Relaxed surfaces of WSc6N8 (Fm-3m)

Miller indices refer to the conventional cell with roughly a = 8.9 Å. A slab's termination, or an adsorbate's site, needn't be the most stable one. Unless it was free, the lattice is the bulk crystal's, which may come from another functional.

A (111) slab (32 N, 24 Sc and 4 W atoms), relaxed in r2SCAN:
60
Lattice="6.3094 0 0 0 10.9283 0 0 0 25.2033" pbc="T T F"
Sc 1.596 1.08 7.73
Sc 4.647 6.328 7.746
Sc 6.197 9.199 7.731
N 6.2 7.39 8.649
N 1.49 10.099 8.565
N 3.03 1.744 8.838
N 4.669 4.737 8.842
N 0.106 1.693 8.886
N 3.273 7.143 8.875
N 4.907 10.016 8.926
N 1.64 4.593 9.015
Sc 4.706 2.77 9.712
W 2.985 5.369 9.943
Sc 1.677 8.138 9.901
Sc 3.202 10.9 9.949
W 6.221 0.088 10.124
Sc 1.62 2.742 10.129
Sc 0.006 5.471 10.087
Sc 4.787 8.154 10.187
N 4.851 0.852 11.131
N 3.221 3.8 11.133
N 1.725 6.367 11.139
N 1.44 0.768 11.208
N 0.076 9.295 11.18
N 6.29 3.661 11.337
N 3.146 9.097 11.292
N 4.674 6.332 11.351
Sc 4.693 4.556 12.502
Sc 1.564 10.012 12.503
Sc 0.001 1.891 12.639
Sc 3.156 7.216 12.565
Sc 1.539 4.551 12.701
Sc 4.719 10.024 12.7
N 6.301 0.01 13.911
N 1.52 2.775 13.852
N 3.136 5.446 13.866
N 4.595 8.339 13.995
N 3.23 10.74 14.023
N 4.88 2.74 14.065
N 0.067 5.307 14.07
N 1.697 8.255 14.072
Sc 1.632 0.953 15.016
Sc 3.16 3.636 15.117
Sc 4.775 6.365 15.074
W 3.066 9.019 15.079
Sc 4.832 0.969 15.303
W 6.14 3.738 15.261
Sc 0.048 9.135 15.254
Sc 1.551 6.337 15.491
N 4.795 4.514 16.188
N 0.119 1.964 16.329
N 3.261 7.414 16.317
N 1.752 10.019 16.277
N 1.514 4.37 16.361
N 6.185 7.363 16.365
N 3.045 1.717 16.554
N 4.644 9.936 16.638
Sc 1.492 2.779 17.457
Sc 4.751 8.027 17.474
Sc 3.043 10.836 17.472
